Monoclinic Mg2Sb2Se3SI2 from first principles

Mg2Sb2Se3SI2 was modelled from MgSbSe2I (C2/m; itself a constructed crystal) by replacing 25% of the Se by S in an ordered pattern.

Method
Structure relaxed by r2SCAN in our DFT code. Also run on that structure: the hybrid HSE06 (VASP). Relaxed separately: PBEsol (our DFT code) and r2SCAN+SOC (our DFT code).

Computing times, on virtual CPUs of a shared AMD EPYC server
Method | k-points | One run
r2SCAN (our DFT code) | 7×7×3 | 3 min on 1 CPU
PBEsol (our DFT code) | 7×7×3 | 94 s on 1 CPU
r2SCAN+SOC (our DFT code) | 7×7×3 | 2.3 min on 4 CPUs
HSE06 (VASP) | 4×4×2 | not given
One run is the wall time to compute the 10-atom cell from scratch, at fixed geometry with those k-points, plus any analysis of its bands, orbitals and charges, which differs between methods.

The formation energy's elemental references include the I2 molecule and the S8 molecule.

Structure
The crystal is monoclinic (Cm). Its primitive cell in fractional coordinates:
a, b, c = 7.072, 7.072, 10.122 Å; α, β, γ = 92.46°, 92.46°, 33.17°
Mg 0.9995 0.9995 0.9906
Mg 0.0044 0.0044 0.5151
S 0.0752 0.0752 0.7619
Se 0.9303 0.9303 0.239
Se 0.3575 0.3575 0.9393
Se 0.6345 0.6345 0.0522
Sb 0.3007 0.3007 0.1818
Sb 0.6964 0.6964 0.8143
I 0.3667 0.3667 0.5753
I 0.6349 0.6349 0.4305

Stability
At 0 K, r2SCAN finds no imaginary vibration at the zone centre.

Properties
Property | r2SCAN | HSE06 | PBEsol | r2SCAN+SOC
Band gap (eV) | 1.56 | 1.93 | 1.34 | 1.40
Formation energy (eV/atom) | −0.877 | n/a | −0.790 | −0.868
Volume per atom (Å³) | 27.67 | n/a | 26.13 | 27.71
Mean static permittivity | n/a | n/a | 31.7 | n/a
Bulk modulus (GPa) | n/a | n/a | 36 | n/a
Harmonic-mean electron mass (m_e) | 0.366 | n/a | 0.288 | n/a

In r2SCAN the gap is nearly direct; the valence edge is mainly I p and Se p; the conduction edge is mainly Sb p. Local-orbital vdW-DF in the program SIESTA disagrees on the volume per atom, giving 30.16 Å³.